Relaxed structures from a DFT study of a single Mo adatom on Ta(110) with Cr in a quarter of its top layer

They can include metastable forms and reference structures, such as a clean host or a free molecule. Learned potentials proposed many of the starting structures, and made any amorphous part.

A clean slab (Cr4Ta60, net moment 8.9 μB), relaxed in r2SCAN+rVV10 with the first 32 atoms held:
64
Lattice="11.4114 0 0 -3.8038 10.7588 0 0 0 22.5" pbc="T T F"
Ta 0 0 2
Ta 2.853 0 2
Ta 5.706 0 2
Ta 8.559 0 2
Ta -0.951 2.69 2
Ta 1.902 2.69 2
Ta 4.755 2.69 2
Ta 7.608 2.69 2
Ta -1.902 5.38 2
Ta 0.951 5.379 2
Ta 3.804 5.38 2
Ta 6.657 5.379 2
Ta -2.853 8.069 2
Ta 0 8.069 2
Ta 2.853 8.069 2
Ta 5.706 8.069 2
Ta 0.951 1.345 4.329
Ta 3.804 1.345 4.329
Ta 6.657 1.345 4.329
Ta 9.51 1.345 4.329
Ta 0 4.035 4.329
Ta 2.853 4.035 4.329
Ta 5.706 4.035 4.329
Ta 8.559 4.035 4.329
Ta -0.951 6.724 4.329
Ta 1.902 6.724 4.329
Ta 4.755 6.724 4.329
Ta 7.608 6.724 4.329
Ta -1.902 9.414 4.329
Ta 0.951 9.414 4.329
Ta 3.804 9.414 4.329
Ta 6.657 9.414 4.329
Ta 1.909 2.699 6.649
Ta 7.614 2.699 6.649
Ta 3.797 5.37 6.649
Ta 9.503 5.37 6.649
Ta 0.007 8.078 6.649
Ta 5.712 8.078 6.649
Ta 1.895 10.75 6.649
Ta 7.601 10.75 6.649
Ta 4.751 2.692 6.655
Ta 10.457 2.692 6.655
Ta 0.955 5.377 6.655
Ta 6.66 5.377 6.655
Ta 2.849 8.072 6.655
Ta 8.555 8.072 6.655
Ta -0.947 10.756 6.655
Ta 4.759 10.756 6.655
Cr 0.951 1.345 8.779
Cr 6.657 1.345 8.779
Ta 2.853 4.035 8.848
Ta 8.559 4.035 8.848
Cr -0.951 6.724 8.779
Cr 4.755 6.724 8.779
Ta 0.951 9.414 8.848
Ta 6.657 9.414 8.848
Ta 3.804 1.345 8.85
Ta 9.51 1.345 8.85
Ta 0 4.035 8.85
Ta 5.706 4.035 8.85
Ta 1.902 6.724 8.85
Ta 7.608 6.724 8.85
Ta -1.902 9.414 8.85
Ta 3.804 9.414 8.85

A clean slab (Cr4Ta60), relaxed in PBEsol with the first 32 atoms held:
64
Lattice="11.3674 0 0 -3.7891 10.7173 0 0 0 22.4132" pbc="T T F"
Ta 0 0 1.992
Ta 2.842 0 1.992
Ta 5.684 0 1.992
Ta 8.526 0 1.992
Ta -0.947 2.679 1.992
Ta 1.895 2.679 1.992
Ta 4.736 2.679 1.992
Ta 7.578 2.679 1.992
Ta -1.895 5.359 1.992
Ta 0.947 5.359 1.992
Ta 3.789 5.359 1.992
Ta 6.631 5.359 1.992
Ta -2.842 8.038 1.992
Ta 0 8.038 1.992
Ta 2.842 8.038 1.992
Ta 5.684 8.038 1.992
Ta 0.947 1.34 4.313
Ta 3.789 1.34 4.313
Ta 6.631 1.34 4.313
Ta 9.473 1.34 4.313
Ta 0 4.019 4.313
Ta 2.842 4.019 4.313
Ta 5.684 4.019 4.313
Ta 8.525 4.019 4.313
Ta -0.947 6.698 4.313
Ta 1.895 6.698 4.313
Ta 4.736 6.698 4.313
Ta 7.578 6.698 4.313
Ta -1.895 9.378 4.313
Ta 0.947 9.378 4.313
Ta 3.789 9.378 4.313
Ta 6.631 9.378 4.313
Ta 4.72 2.691 6.612
Ta 10.403 2.691 6.612
Ta 0.964 5.347 6.612
Ta 6.648 5.347 6.612
Ta 2.825 8.05 6.612
Ta 8.509 8.05 6.612
Ta -0.931 10.706 6.612
Ta 4.753 10.706 6.612
Ta 0.02 0.028 6.65
Ta 5.703 0.028 6.65
Ta 1.875 2.652 6.65
Ta 7.559 2.652 6.65
Ta -1.875 5.386 6.65
Ta 3.809 5.386 6.65
Ta -0.02 8.01 6.65
Ta 5.664 8.01 6.65
Cr 0.947 1.34 8.552
Cr 6.631 1.34 8.552
Cr -0.947 6.698 8.552
Cr 4.736 6.698 8.552
Ta 3.789 1.34 8.806
Ta 9.473 1.34 8.806
Ta 0 4.019 8.806
Ta 2.842 4.019 8.823
Ta 5.684 4.019 8.806
Ta 8.525 4.019 8.823
Ta 1.895 6.698 8.806
Ta 7.578 6.698 8.806
Ta -1.895 9.378 8.806
Ta 0.947 9.378 8.823
Ta 3.789 9.378 8.806
Ta 6.631 9.378 8.823

A clean slab (Cr4Ta60, net moment 8 μB), relaxed in RPBE with the first 32 atoms held:
64
Lattice="11.5673 0 0 -3.8558 10.9058 0 0 0 22.8073" pbc="T T F"
Ta 0 0 2.027
Ta 2.892 0 2.027
Ta 5.784 0 2.027
Ta 8.675 0 2.027
Ta -0.964 2.727 2.027
Ta 1.928 2.727 2.027
Ta 4.82 2.727 2.027
Ta 7.712 2.727 2.027
Ta -1.928 5.453 2.027
Ta 0.964 5.453 2.027
Ta 3.856 5.453 2.027
Ta 6.748 5.453 2.027
Ta -2.892 8.179 2.027
Ta 0 8.179 2.027
Ta 2.892 8.179 2.027
Ta 5.784 8.179 2.027
Ta 0.964 1.363 4.388
Ta 3.856 1.363 4.388
Ta 6.748 1.363 4.388
Ta 9.639 1.363 4.388
Ta 0 4.09 4.388
Ta 2.892 4.09 4.388
Ta 5.784 4.09 4.388
Ta 8.675 4.09 4.388
Ta -0.964 6.816 4.388
Ta 1.928 6.816 4.388
Ta 4.82 6.816 4.388
Ta 7.712 6.816 4.388
Ta -1.928 9.543 4.388
Ta 0.964 9.543 4.388
Ta 3.856 9.543 4.388
Ta 6.748 9.543 4.388
Ta 0.007 0.01 6.749
Ta 5.791 0.01 6.749
Ta 1.921 2.716 6.749
Ta 4.808 2.735 6.739
Ta 7.704 2.716 6.749
Ta 10.592 2.735 6.739
Ta 0.976 5.445 6.739
Ta 6.76 5.445 6.739
Ta -1.921 5.463 6.749
Ta 3.863 5.463 6.749
Ta -0.007 8.169 6.749
Ta 2.88 8.188 6.739
Ta 5.777 8.169 6.749
Ta 8.664 8.188 6.739
Ta -0.952 10.897 6.739
Ta 4.832 10.897 6.739
Cr 0.964 1.363 8.82
Cr 6.748 1.363 8.82
Cr -0.964 6.816 8.82
Cr 4.82 6.816 8.82
Ta 3.856 1.363 8.956
Ta 9.639 1.363 8.956
Ta 0 4.09 8.956
Ta 2.892 4.09 8.962
Ta 5.784 4.09 8.956
Ta 8.675 4.09 8.962
Ta 1.928 6.816 8.956
Ta 7.712 6.816 8.956
Ta -1.928 9.543 8.956
Ta 0.964 9.543 8.962
Ta 3.856 9.543 8.956
Ta 6.748 9.543 8.962

A clean slab (Cr4Ta60), relaxed in RPBE with the first 32 atoms held:
64
Lattice="11.5673 0 0 -3.8558 10.9058 0 0 0 22.8073" pbc="T T F"
Ta 0.001 -0.001 2.027
Ta 2.893 -0.001 2.027
Ta 5.785 -0.001 2.027
Ta 8.677 -0.001 2.027
Ta -0.963 2.726 2.027
Ta 1.929 2.726 2.027
Ta 4.821 2.726 2.027
Ta 7.713 2.726 2.027
Ta -1.927 5.452 2.027
Ta 0.965 5.452 2.027
Ta 3.857 5.452 2.027
Ta 6.749 5.452 2.027
Ta -2.891 8.178 2.027
Ta 0.001 8.178 2.027
Ta 2.893 8.178 2.027
Ta 5.785 8.178 2.027
Ta 0.965 1.362 4.388
Ta 3.857 1.362 4.388
Ta 6.749 1.362 4.388
Ta 9.641 1.362 4.388
Ta 0.001 4.089 4.388
Ta 2.893 4.089 4.388
Ta 5.785 4.089 4.388
Ta 8.677 4.089 4.388
Ta -0.963 6.815 4.388
Ta 1.929 6.815 4.388
Ta 4.821 6.815 4.388
Ta 7.713 6.815 4.388
Ta -1.927 9.542 4.388
Ta 0.965 9.542 4.388
Ta 3.857 9.542 4.388
Ta 6.749 9.542 4.388
Ta 0.004 0.003 6.75
Ta 5.788 0.003 6.75
Ta 1.927 2.722 6.75
Ta 4.811 2.731 6.736
Ta 7.71 2.722 6.75
Ta 10.595 2.731 6.736
Ta 0.975 5.447 6.736
Ta 6.759 5.447 6.736
Ta -1.924 5.456 6.75
Ta 3.86 5.455 6.75
Ta -0.001 8.175 6.75
Ta 2.883 8.184 6.736
Ta 5.782 8.175 6.75
Ta 8.667 8.184 6.736
Ta -0.953 10.9 6.736
Ta 4.831 10.9 6.736
Cr 0.965 1.362 8.816
Cr 6.749 1.362 8.815
Cr -0.963 6.815 8.816
Cr 4.821 6.815 8.815
Ta 3.857 1.362 8.962
Ta 9.64 1.363 8.962
Ta 0.001 4.089 8.953
Ta 2.893 4.089 8.97
Ta 5.785 4.089 8.953
Ta 8.677 4.089 8.97
Ta 1.929 6.815 8.962
Ta 7.713 6.816 8.962
Ta -1.927 9.542 8.953
Ta 0.965 9.542 8.97
Ta 3.857 9.542 8.953
Ta 6.749 9.542 8.97
